Relaxed crystal structures

Ba4SrSn5O15 (P4/mmm), relaxed in r2SCAN+rVV10:
{"group": "P4/mmm", "cell": {"a": 4.104, "c": 20.521}, "sites": [["Ba", "2g", 0, 0, 0.1979], ["Ba", "2g", 0, 0, 0.3994], ["Sr", "1a", 0, 0, 0], ["Sn", "1d", 0.5, 0.5, 0.5], ["Sn", "2h", 0.5, 0.5, 0.0981], ["Sn", "2h", 0.5, 0.5, 0.2989], ["O", "1c", 0.5, 0.5, 0], ["O", "2e", 0, 0.5, 0.5], ["O", "2h", 0.5, 0.5, 0.1985], ["O", "2h", 0.5, 0.5, 0.3995], ["O", "4i", 0, 0.5, 0.0963], ["O", "4i", 0, 0.5, 0.2988]]}

Ba2ZnTeO6 (R-3m), relaxed in r2SCAN+rVV10:
{"group": "R-3m", "cell": {"a": 5.809, "c": 28.603}, "sites": [["Ba", "6c", 0, 0, 0.1275], ["Ba", "6c", 0, 0, 0.2814], ["Zn", "6c", 0, 0, 0.4033], ["Te", "3a", 0, 0, 0], ["Te", "3b", 0, 0, 0.5], ["O", "18h", 0.1538, 0.8462, 0.4597], ["O", "18h", 0.1777, 0.8223, 0.6275]]}

Li2BaNb4O8 (P21/m), relaxed in r2SCAN+rVV10:
{"group": "P2_1/m", "cell": {"a": 5.061, "b": 5.84, "c": 11.939, "beta": 98.71}, "sites": [["Ba", "2e", 0.208, 0.25, 0.9956], ["Li", "2d", 0.5, 0, 0.5], ["Li", "2e", -0.001, 0.25, 0.5004], ["Nb", "4f", 0.7546, 0.0004, 0.2804], ["Nb", "2e", 0.256, 0.25, 0.2818], ["Nb", "2e", 0.7454, 0.25, 0.7202], ["O", "4f", 0.0502, 0.0033, 0.1692], ["O", "2e", 0.5536, 0.25, 0.1726], ["O", "2e", 0.4575, 0.25, 0.8291], ["O", "4f", 0.1277, -0.001, 0.3921], ["O", "2e", 0.6297, 0.25, 0.3929], ["O", "2e", 0.3724, 0.25, 0.6081]]}

Ba6PdTi2O11 (Immm), relaxed in r2SCAN+rVV10:
{"group": "Immm", "cell": {"a": 11.998, "b": 3.96, "c": 13.271}, "sites": [["Ba", "4i", 0, 0, 0.3546], ["Ba", "8m", 0.334, 0, 0.3546], ["Ti", "4e", 0.3327, 0, 0], ["Pd", "2a", 0, 0, 0], ["O", "4e", 0.1684, 0, 0], ["O", "2b", 0, 0.5, 0.5], ["O", "4f", 0.3337, 0.5, 0], ["O", "4i", 0, 0, 0.1545], ["O", "8m", 0.3329, 0, 0.1497]]}

Ba6PtTi2O11 (Immm), relaxed in r2SCAN+rVV10:
{"group": "Immm", "cell": {"a": 11.982, "b": 3.971, "c": 13.27}, "sites": [["Ba", "4i", 0, 0, 0.3546], ["Ba", "8m", 0.3341, 0, 0.3547], ["Ti", "4e", 0.3331, 0, 0], ["Pt", "2a", 0, 0, 0], ["O", "4e", 0.1685, 0, 0], ["O", "2b", 0, 0.5, 0.5], ["O", "4f", 0.3339, 0.5, 0], ["O", "4i", 0, 0, 0.1552], ["O", "8m", 0.3329, 0, 0.1496]]}

RbBaTiNbO6 (P4mm), relaxed in r2SCAN+rVV10:
{"group": "P4mm", "cell": {"a": 3.989, "c": 8.29}, "sites": [["Ba", "1a", 0, 0, 0], ["Rb", "1a", 0, 0, 0.5265], ["Nb", "1b", 0.5, 0.5, 0.2752], ["Ti", "1b", 0.5, 0.5, 0.7766], ["O", "1b", 0.5, 0.5, 1.0018], ["O", "1b", 0.5, 0.5, 0.4946], ["O", "2c", 0.5, 0, 0.2471], ["O", "2c", 0.5, 0, 0.7671]]}

K4BaU3O12 (Fmm2), relaxed in r2SCAN+rVV10:
{"group": "Fmm2", "cell": {"a": 6.048, "b": 18.493, "c": 13.095}, "sites": [["Ba", "4a", 0, 0, 0.3589], ["K", "8c", 0, 0.343, 0.3439], ["K", "8c", 0, 0.3321, 0.6522], ["U", "4a", 0, 0, 0.0163], ["U", "8c", 0, 0.3323, -0.0007], ["O", "8b", 0.25, 0.25, -0.0193], ["O", "16e", 0.2491, 0.0842, 1.0068], ["O", "4a", 0, 0, 0.1625], ["O", "4a", 0, 0, 0.869], ["O", "8c", 0, 0.3157, 0.1439], ["O", "8c", 0, 0.3501, 0.8526]]}

Ba6PdTi2O11 (Immm), relaxed in r2SCAN:
{"group": "Immm", "cell": {"a": 4.042, "b": 3.964, "c": 39.946}, "sites": [["Ba", "4i", 0, 0, 0.1181], ["Ba", "4i", 0, 0, 0.2148], ["Ba", "4i", 0, 0, 0.4518], ["Ti", "4i", 0, 0, 0.3336], ["Pd", "2a", 0, 0, 0], ["O", "2b", 0, 0.5, 0.5], ["O", "4i", 0, 0, 0.0514], ["O", "4i", 0, 0, 0.2842], ["O", "4i", 0, 0, 0.3832], ["O", "4j", 0.5, 0, 0.3335], ["O", "4j", 0.5, 0, 0.1665]]}

Na2BaNb4O8 (P63/mmc), relaxed in r2SCAN+rVV10:
{"group": "P6_3/mmc", "cell": {"a": 5.906, "c": 12.811}, "sites": [["Ba", "2a", 0, 0, 0], ["Na", "4f", "1/3", "2/3", 0.0221], ["Nb", "2c", "1/3", "2/3", 0.25], ["Nb", "6h", 0.8318, 0.6636, 0.25], ["O", "12k", 0.1702, 0.3404, 0.1486], ["O", "4f", "1/3", "2/3", 0.8502]]}
